Relaxed point defects in TeSe3Mg4 (I-42m)

Each is one defect in a periodic cell, named by the atoms that it adds and removes. Nearby atoms may have rearranged, and its site needn't be the most stable one. Unless it was free, the lattice is the bulk crystal's, which may come from another functional.

Li in place of one Mg atom (LiMg23Se18Te6, charge +3), relaxed in r2SCAN+rVV10:
48
Lattice="3.0313 -9.0938 -6.035 3.0313 9.0938 -6.035 9.0938 -3.0313 6.035" pbc="T T T"
Se 6.042 -3.262 -8.952
Se 9.194 -0.416 -8.87
Mg 4.402 -4.612 -7.489
Mg 7.427 -1.658 -7.539
Mg 4.288 0.987 -7.401
Te 3.114 3.047 -6.152
Se 6.145 -0.018 -6.065
Te 3.085 8.995 -5.998
Te 9.065 -3.265 -5.93
Se 5.209 -5.88 -5.224
Mg 7.597 1.5 -4.562
Mg 10.64 -1.383 -4.542
Mg 4.608 -1.341 -4.46
Mg 4.66 4.593 -4.477
Mg 13.643 -4.778 -4.388
Mg 7.284 -4.566 -4.207
Li 4.561 -8.043 -4.011
Se 3.481 -5.709 -3.555
Se 12.072 -3.084 -3.211
Se 9.111 0.069 -3.079
Se 6.171 3.055 -3.084
Se 9.014 -6.043 -3.026
Se 2.972 0.068 -3.047
Se 9.196 5.938 -2.985
Se 6.097 -2.72 -2.934
Mg 4.762 1.364 -1.902
Mg 7.655 -7.802 -1.66
Mg 10.339 -4.279 -1.721
Mg 10.603 1.618 -1.694
Mg 10.572 -10.602 -1.574
Mg 4.601 -4.291 -1.618
Mg 1.635 -1.631 -1.619
Mg 7.685 -1.339 -1.477
Mg 7.753 4.391 -1.539
Te 6.143 -6.034 -0.162
Se 9.134 -9.134 -0.053
Te 12.04 -5.74 -0.14
Se 3.043 -3.075 -0.035
Se 9.064 -2.883 -0.012
Se 9.202 2.953 0.002
Te 5.946 0.135 0.169
Mg 10.521 -7.508 1.325
Mg 7.735 -4.467 1.511
Mg 10.531 -1.472 1.537
Mg 4.538 -1.811 1.605
Mg 7.705 1.673 1.65
Se 9.173 -6.063 2.929
Se 9.064 -0.002 3.05

Li in place of one Mg atom (LiMg23Se18Te6, atomic moments summing to 0.6 μB), loosely relaxed in r2SCAN+rVV10:
48
Lattice="3.0313 -9.0938 -6.035 3.0313 9.0938 -6.035 9.0938 -3.0313 6.035" pbc="T T T"
Se 9.09 -0.061 -9.073
Se 6.017 3 -9.074
Se 6.079 -3.043 -9.046
Mg 4.636 -4.643 -7.613
Mg 7.519 -1.438 -7.613
Mg 4.632 1.439 -7.61
Se 5.99 -6.157 -6.082
Te 9.057 -3.089 -6.019
Se 6.063 -0.016 -6.044
Se 12.099 -0.002 -6.017
Te 3.032 3.037 -6.033
Mg 7.419 -4.721 -4.484
Mg 4.632 -1.467 -4.49
Mg 10.667 -1.464 -4.463
Mg 7.503 1.424 -4.481
Mg 4.644 4.632 -4.465
Mg 13.572 -4.619 -4.383
Li 4.766 -7.378 -4.257
Se 3.059 0.001 -3.058
Se 9.069 -6.097 -3.037
Se 6.044 -3.071 -3.037
Se 12.106 -3.035 -3.003
Se 9.097 -0.005 -3.026
Se 6.088 3.035 -3.036
Mg 10.527 -10.43 -1.593
Mg 7.625 -7.71 -1.606
Mg 4.429 -4.518 -1.61
Mg 10.502 -4.496 -1.594
Mg 1.702 -1.608 -1.593
Mg 7.652 -1.624 -1.61
Mg 4.475 1.608 -1.598
Mg 10.538 1.593 -1.583
Mg 7.665 4.481 -1.588
Te 6.07 -6.07 -0.013
Te 12.102 -6.086 -0.017
Se 3.078 -3.04 0.011
Se 9.094 -3.036 -0.023
Te 0.02 0.015 -0.032
Te 6.091 0.006 -0.034
Se 9.142 3.081 -0.011
Mg 7.672 1.625 1.547
Mg 10.52 -7.667 1.604
Mg 7.672 -4.468 1.556
Mg 4.505 -1.585 1.59
Mg 10.528 -1.605 1.556
Se 9.103 -6.023 3.047
Se 6.119 -3.025 3.041
Se 9.102 0.02 2.976

Li in place of one Mg atom (LiMg23Se18Te6, charge +2, atomic moments summing to 0.6 μB), loosely relaxed in r2SCAN+rVV10:
48
Lattice="3.0313 -9.0938 -6.035 3.0313 9.0938 -6.035 9.0938 -3.0313 6.035" pbc="T T T"
Se 6.062 -3.233 -8.956
Se 9.159 -0.323 -8.922
Mg 4.427 -4.582 -7.488
Mg 7.497 -1.64 -7.54
Mg 4.332 1.017 -7.394
Se 6.142 -0.037 -6.065
Te 3.11 3.049 -6.138
Te 9.031 -3.232 -5.953
Se 5.251 -5.879 -5.247
Mg 7.582 1.479 -4.564
Mg 4.624 -1.377 -4.476
Mg 10.627 -1.432 -4.55
Mg 4.667 4.598 -4.48
Mg 13.576 -4.797 -4.308
Mg 7.362 -4.58 -4.225
Li 4.55 -7.993 -4.055
Se 3.494 -5.726 -3.557
Se 12.075 -3.062 -3.157
Se 2.993 0.074 -3.056
Se 9.121 0.052 -3.081
Se 6.16 3.048 -3.077
Se 9.024 -6.083 -3.006
Se 9.189 5.968 -2.985
Se 6.098 -2.778 -2.95
Mg 4.759 1.375 -1.877
Mg 10.353 -4.344 -1.696
Mg 10.589 1.605 -1.677
Mg 10.527 -10.517 -1.598
Mg 7.644 -7.766 -1.629
Mg 4.625 -4.324 -1.592
Mg 1.703 -1.66 -1.641
Mg 7.684 -1.385 -1.515
Mg 7.714 4.436 -1.528
Te 6.12 -6.049 -0.103
Te 12.041 -5.776 -0.111
Te 12.078 5.876 -0.054
Se 9.113 -9.119 -0.017
Se 3.069 -3.076 -0.025
Se 9.063 -2.906 -0.022
Se 9.195 2.989 -0.011
Te 5.996 0.101 0.126
Mg 10.514 -7.499 1.345
Mg 7.717 -4.468 1.504
Mg 10.516 -1.493 1.525
Mg 4.522 -1.74 1.615
Mg 7.679 1.681 1.63
Se 9.158 -6.05 2.96
Se 9.087 0.02 3.037
